Relaxed surfaces of TaScGe4 (Amm2)

Miller indices refer to the conventional cell with roughly a = 3.7 Å, b = 3.8 Å, c = 14.8 Å. A slab's termination, or an adsorbate's site, needn't be the most stable one. Unless it was free, the lattice is the bulk crystal's, which may come from another functional.

A (102) slab (12 Ge, 3 Sc and 3 Ta atoms), relaxed in RPBE with the first 11 atoms held:
18
Lattice="3.8286 0 0 1.9143 8.3684 0 0 0 24.1687" pbc="T T F"
Ge 3.829 6.441 6.218
Ge 3.829 2.175 6.371
Sc 1.914 4.549 7.426
Ta 1.914 8.052 7.482
Ge 1.914 1.687 8.105
Ge 3.829 6.599 8.751
Ge 3.829 4.21 9.58
Ge 3.829 0.752 9.95
Ta 1.914 6.397 10.692
Sc 1.914 2.744 10.962
Ge 3.829 8.258 11.638
Ge 3.829 5.008 12.055
Ge 3.829 2.526 12.986
Ge 1.914 7.314 13.568
Ta 1.914 4.576 13.851
Sc 1.914 1.054 14.411
Ge 3.829 6.285 15.207
Ge 3.829 3.156 15.415

A (102) slab (12 Ge, 3 Sc and 3 Ta atoms), relaxed in RPBE with the first 11 atoms held:
18
Lattice="3.8286 0 0 1.9143 8.3684 0 0 0 24.1687" pbc="T T F"
Ge 3.829 3.117 6.245
Ge 3.829 6.287 6.46
Sc 1.914 1.021 7.243
Ta 1.914 4.551 7.788
Ge 1.914 7.292 8.108
Ge 3.829 2.487 8.677
Ge 3.829 4.959 9.58
Ge 3.829 8.258 10.031
Sc 1.914 2.744 10.707
Ta 1.914 6.397 10.977
Ge 3.829 0.752 11.719
Ge 3.829 4.084 12.216
Ge 3.829 6.539 12.91
Ge 1.914 1.649 13.578
Ta 1.914 8.013 14.173
Sc 1.914 4.527 14.304
Ge 3.829 2.139 15.314
Ge 3.829 6.445 15.452

A (102) slab with H added as an adsorbate (24 Ge, 1 H, 6 Sc and 6 Ta atoms), relaxed in RPBE with the first 22 atoms held:
37
Lattice="7.6572 0 0 1.9143 8.3684 0 0 0 24.1687" pbc="T T F"
Ge 3.829 6.441 6.218
Ge 7.657 6.441 6.218
Ge 3.829 2.175 6.371
Ge 7.657 2.175 6.371
Sc 1.914 4.549 7.426
Sc 5.743 4.549 7.426
Ta 1.914 8.052 7.482
Ta 5.743 8.052 7.482
Ge 1.914 1.687 8.105
Ge 5.743 1.687 8.105
Ge 3.829 6.599 8.751
Ge 7.657 6.599 8.751
Ge 3.829 4.21 9.58
Ge 7.657 4.21 9.58
Ge 3.829 0.752 9.95
Ge 7.657 0.752 9.95
Ta 1.914 6.397 10.692
Ta 5.743 6.397 10.692
Sc 1.914 2.744 10.962
Sc 5.743 2.744 10.962
Ge 3.829 8.258 11.638
Ge 7.657 8.258 11.638
Ge 3.826 5.009 12.076
Ge 7.661 4.998 12.067
Ge 7.657 2.528 12.975
Ge 3.823 2.551 12.998
Ge 5.738 7.386 13.42
Ge 1.91 7.332 13.539
Ta 1.896 4.594 13.923
Ta 5.757 4.608 13.907
Sc 1.913 1.046 14.42
Sc 5.742 1.034 14.414
Ge 3.958 6.401 15.169
Ge 7.539 6.396 15.177
Ge 3.849 3.111 15.435
Ge 7.629 3.071 15.411
H 1.769 5.25 15.63

A (102) slab with H added as an adsorbate (24 Ge, 1 H, 6 Sc and 6 Ta atoms), relaxed in RPBE with the first 22 atoms held:
37
Lattice="7.6572 0 0 1.9143 8.3684 0 0 0 24.1687" pbc="T T F"
Ge 3.829 3.117 6.245
Ge 7.657 3.117 6.245
Ge 3.829 6.287 6.46
Ge 7.657 6.287 6.46
Sc 1.914 1.021 7.243
Sc 5.743 1.021 7.243
Ta 1.914 4.551 7.788
Ta 5.743 4.551 7.788
Ge 1.914 7.292 8.108
Ge 5.743 7.292 8.108
Ge 3.829 2.487 8.677
Ge 7.657 2.487 8.677
Ge 3.829 4.959 9.58
Ge 7.657 4.959 9.58
Ge 3.829 8.258 10.031
Ge 7.657 8.258 10.031
Sc 1.914 2.744 10.707
Sc 5.743 2.744 10.707
Ta 1.914 6.397 10.977
Ta 5.743 6.397 10.977
Ge 3.829 0.752 11.719
Ge 7.657 0.752 11.719
Ge 3.827 4.144 12.183
Ge 7.66 4.111 12.219
Ge 3.828 6.59 12.919
Ge 7.66 6.563 12.92
Ge 1.933 1.674 13.582
Ge 5.727 1.668 13.577
Ta 5.751 8.042 14.177
Ta 1.908 8.052 14.167
Sc 1.959 4.578 14.299
Sc 5.701 4.577 14.29
Ge 7.656 2.326 15.214
Ge 3.831 2.176 15.319
Ge 3.828 6.479 15.466
Ge 7.655 6.461 15.468
H 7.66 0.694 15.88

A (102) slab with H added as an adsorbate (24 Ge, 1 H, 6 Sc and 6 Ta atoms), relaxed in RPBE with the first 22 atoms held:
37
Lattice="7.6572 0 0 1.9143 8.3684 0 0 0 24.1687" pbc="T T F"
Ge 3.829 3.117 6.245
Ge 7.657 3.117 6.245
Ge 3.829 6.287 6.46
Ge 7.657 6.287 6.46
Sc 1.914 1.021 7.243
Sc 5.743 1.021 7.243
Ta 1.914 4.551 7.788
Ta 5.743 4.551 7.788
Ge 1.914 7.292 8.108
Ge 5.743 7.292 8.108
Ge 3.829 2.487 8.677
Ge 7.657 2.487 8.677
Ge 3.829 4.959 9.58
Ge 7.657 4.959 9.58
Ge 3.829 8.258 10.031
Ge 7.657 8.258 10.031
Sc 1.914 2.744 10.707
Sc 5.743 2.744 10.707
Ta 1.914 6.397 10.977
Ta 5.743 6.397 10.977
Ge 3.829 0.752 11.719
Ge 7.657 0.752 11.719
Ge 7.667 4.01 12.242
Ge 3.824 4.118 12.212
Ge 7.661 6.459 12.886
Ge 3.826 6.594 12.936
Ge 5.742 1.692 13.568
Ge 1.914 1.632 13.662
Ta 5.883 7.991 14.142
Ta 9.431 8 14.145
Sc 1.956 4.51 14.299
Sc 5.707 4.535 14.287
Ge 3.867 2.093 15.343
Ge 7.615 2.129 15.331
H 3.825 5.09 15.549
Ge 7.662 6.359 15.454
Ge 3.828 6.813 15.5
